Relaxed surfaces of Fe2O5 (Imm2)

Miller indices refer to the conventional cell with roughly a = 5.5 Å, b = 6.8 Å, c = 4.6 Å. A slab's termination, or an adsorbate's site, needn't be the most stable one. Unless it was free, the lattice is the bulk crystal's, which may come from another functional.

A (100) slab (8 Fe and 20 O atoms), relaxed in r2SCAN+U:
28
Lattice="4.4907 0 0 0 6.5168 0 0 0 25.3463" pbc="T T F"
O 1.969 0.004 7.37
O 1.585 3.263 7.963
O 3.223 0.003 8.181
Fe 2.072 1.625 8.523
Fe 2.074 4.9 8.524
O 3.478 2.539 9.759
O 3.485 3.986 9.753
O 0.916 0.728 9.867
O 0.917 5.797 9.866
O 3.149 0.002 11.34
Fe 4.149 1.465 11.288
Fe 4.149 5.057 11.288
O 3.107 2.539 12.579
O 3.102 3.984 12.575
O 0.857 0.725 12.771
O 0.862 5.797 12.767
O 0.904 3.261 14.006
Fe 1.903 1.799 14.058
Fe 1.903 4.723 14.058
O 3.162 2.539 15.48
O 3.162 3.986 15.479
O 1.24 0.728 15.593
O 1.232 5.797 15.587
Fe 4.319 1.642 16.823
Fe 4.318 4.883 16.823
O 0.978 3.262 17.165
O 3.831 0.004 17.383
O 4.215 3.262 17.977

A (130) slab (24 Fe and 60 O atoms), relaxed in r2SCAN+U with the first 34 atoms held:
84
Lattice="9.3178 0 0 -2.1643 8.7168 0 0 0 26.2982" pbc="T T F"
O 6.131 0.216 10.961
O 5.049 4.574 10.961
O 7.136 2.774 11.123
O 6.054 7.132 11.123
O -0.097 0.983 11.284
O -1.179 5.341 11.284
Fe 1.76 0.444 11.769
Fe 0.678 4.802 11.769
O 2.541 3.951 11.96
O 1.459 8.31 11.96
O 6.638 0.341 12.312
O 5.555 4.7 12.312
Fe 7.886 1.965 12.503
Fe 6.804 6.323 12.503
O -0.042 3.31 12.988
O -1.125 7.668 12.988
O 2.044 1.51 13.149
O 0.962 5.868 13.149
O 3.047 4.077 13.31
O 1.965 8.435 13.31
Fe 4.904 3.538 13.795
Fe 3.822 7.896 13.795
O 6.767 2.687 13.986
O 5.685 7.046 13.986
O 0.464 3.436 14.338
O -0.618 7.794 14.338
Fe 2.795 0.701 14.529
Fe 1.713 5.059 14.529
O 4.184 2.046 15.014
O 3.102 6.404 15.014
O 6.271 0.246 15.175
O 5.189 4.604 15.175
O 7.273 2.813 15.337
O 6.191 7.171 15.337
O 1.224 8.525 6.561
O 6.475 2.733 7.084
Fe 2.218 7.253 7.312
O 1.528 2.012 7.358
O 1.366 5.569 7.368
O 4.234 7.386 7.487
Fe 2.21 0.407 7.886
Fe 1.716 3.654 8.057
O 6.617 2.201 8.163
O -1.193 7.591 8.246
O 3.563 3.918 8.559
Fe 0.026 6.044 8.668
O 4.656 7.519 8.731
O -0.341 4.084 8.767
O 1.456 7.871 9.005
Fe 6.678 7.619 9.511
Fe 8.082 2.741 9.604
O 8.833 0.906 9.884
O 2.345 1.321 9.937
O 1.885 2.659 9.982
O 1.467 5.316 10.065
Fe 3.432 3.993 10.307
O 2.759 5.929 10.311
O -0.959 6.442 10.346
Fe 2.584 7.841 10.478
O 1.027 1.244 15.877
Fe -0.331 2.676 15.961
Fe -0.523 6.99 16.033
O 0.567 5.323 16.191
O 0.834 8.306 16.192
O 3.647 6.371 16.344
O 4.405 2.408 16.413
O 1.801 2.142 16.75
Fe 4.487 4.419 16.783
Fe 4.028 8.243 16.836
Fe 3.453 1.018 17.431
O 7.991 0.161 17.512
O 1.142 5.685 17.497
O -1.639 6.636 17.562
O -0.521 2.665 17.793
O 2.672 8.597 18.066
O 3.804 4.384 18.411
O 8.668 0.217 18.591
Fe 0.784 1.756 18.562
O -1.009 6.733 18.701
Fe 1.046 7.432 18.727
O 2.243 0.464 18.798
Fe 2.103 4.665 19.014
O 1.452 3.044 19.534
O 1.703 6.237 19.856
